Relaxed structures: Ti4Mo3

Biaxial strain was applied to Ti4Mo3 in the (100) plane. Positive strain is tensile. Indices refer to the conventional cell of the ordered crystal (C2/m). On the cubic axes of the simpler crystal in which Ti and Mo aren't told apart, (100) is of the type {332}. The atoms and the rest of the lattice relaxed, so that the only stress is the imposed one.

Ti4Mo3 (C2/m), relaxed in PBEsol (VASP):
{"group": "C2/m", "cell": {"a": 9.529, "b": 4.411, "c": 5.232, "beta": 96.54}, "sites": [["Mo", "2a", 0, 0, 0], ["Mo", "4i", 0.1354, 0, 0.5841], ["Ti", "4i", 0.0785, 0.5, 0.2846], ["Ti", "4i", 0.2219, 0.5, 0.8358]]}

Ti4Mo3 (C2/m), -3% biaxial strain in the (100) plane, relaxed in r2SCAN (VASP):
{"group": "C2/m", "cell": {"a": 9.982, "b": 4.336, "c": 5.126, "beta": 96.31}, "sites": [["Mo", "2a", 0, 0, 0], ["Mo", "4i", 0.1363, 0, 0.587], ["Ti", "4i", 0.0775, 0.5, 0.283], ["Ti", "4i", 0.2209, 0.5, 0.8322]]}

Ti4Mo3 (C2/m), -3% biaxial strain in the (100) plane, relaxed in PBEsol (VASP):
{"group": "C2/m", "cell": {"a": 9.887, "b": 4.278, "c": 5.075, "beta": 96.11}, "sites": [["Mo", "2a", 0, 0, 0], ["Mo", "4i", 0.1369, 0, 0.5837], ["Ti", "4i", 0.0768, 0.5, 0.2831], ["Ti", "4i", 0.2195, 0.5, 0.8349]]}

Ti4Mo3 (C2/m), -1.5% biaxial strain in the (100) plane, relaxed in r2SCAN (VASP):
{"group": "C2/m", "cell": {"a": 9.791, "b": 4.403, "c": 5.205, "beta": 96.52}, "sites": [["Mo", "2a", 0, 0, 0], ["Mo", "4i", 0.1353, 0, 0.5871], ["Ti", "4i", 0.0784, 0.5, 0.2841], ["Ti", "4i", 0.2222, 0.5, 0.833]]}

Ti4Mo3 (C2/m), -1.5% biaxial strain in the (100) plane, relaxed in PBEsol (VASP):
{"group": "C2/m", "cell": {"a": 9.701, "b": 4.344, "c": 5.153, "beta": 96.37}, "sites": [["Mo", "2a", 0, 0, 0], ["Mo", "4i", 0.136, 0, 0.5842], ["Ti", "4i", 0.0778, 0.5, 0.2837], ["Ti", "4i", 0.2206, 0.5, 0.835]]}

Ti4Mo3 (C2/m), +1.5% biaxial strain in the (100) plane, relaxed in r2SCAN (VASP):
{"group": "C2/m", "cell": {"a": 9.463, "b": 4.537, "c": 5.364, "beta": 96.84}, "sites": [["Mo", "2a", 0, 0, 0], ["Mo", "4i", 0.1341, 0, 0.5863], ["Ti", "4i", 0.0792, 0.5, 0.2869], ["Ti", "4i", 0.2248, 0.5, 0.836]]}

Ti4Mo3 (C2/m), +1.5% biaxial strain in the (100) plane, relaxed in PBEsol (VASP):
{"group": "C2/m", "cell": {"a": 9.369, "b": 4.477, "c": 5.31, "beta": 96.72}, "sites": [["Mo", "2a", 0, 0, 0], ["Mo", "4i", 0.1351, 0, 0.5838], ["Ti", "4i", 0.0787, 0.5, 0.2857], ["Ti", "4i", 0.2232, 0.5, 0.8372]]}

Ti4Mo3 (C2/m), +3% biaxial strain in the (100) plane, relaxed in r2SCAN (VASP):
{"group": "C2/m", "cell": {"a": 9.31, "b": 4.604, "c": 5.443, "beta": 96.9}, "sites": [["Mo", "2a", 0, 0, 0], ["Mo", "4i", 0.1339, 0, 0.5863], ["Ti", "4i", 0.0792, 0.5, 0.2888], ["Ti", "4i", 0.2258, 0.5, 0.8381]]}

Ti4Mo3 (C2/m), +3% biaxial strain in the (100) plane, relaxed in PBEsol (VASP):
{"group": "C2/m", "cell": {"a": 9.214, "b": 4.543, "c": 5.389, "beta": 96.91}, "sites": [["Mo", "2a", 0, 0, 0], ["Mo", "4i", 0.1352, 0, 0.584], ["Ti", "4i", 0.0787, 0.5, 0.2873], ["Ti", "4i", 0.2243, 0.5, 0.8393]]}

Ti4Mo3 (C2/m), +3% biaxial strain in the (100) plane, other dimensions held, relaxed in r2SCAN (VASP):
{"group": "C2/m", "cell": {"a": 9.627, "b": 4.604, "c": 5.443, "beta": 96.91}, "sites": [["Mo", "2a", 0, 0, 0], ["Mo", "4i", 0.1329, 0, 0.5872], ["Ti", "4i", 0.0796, 0.5, 0.2877], ["Ti", "4i", 0.2262, 0.5, 0.8344]]}

Ti4Mo3 (C2/m), +3% biaxial strain in the (100) plane, other dimensions held, relaxed in PBEsol (VASP):
{"group": "C2/m", "cell": {"a": 9.532, "b": 4.543, "c": 5.389, "beta": 96.74}, "sites": [["Mo", "2a", 0, 0, 0], ["Mo", "4i", 0.1339, 0, 0.5847], ["Ti", "4i", 0.0792, 0.5, 0.2866], ["Ti", "4i", 0.2243, 0.5, 0.8353]]}
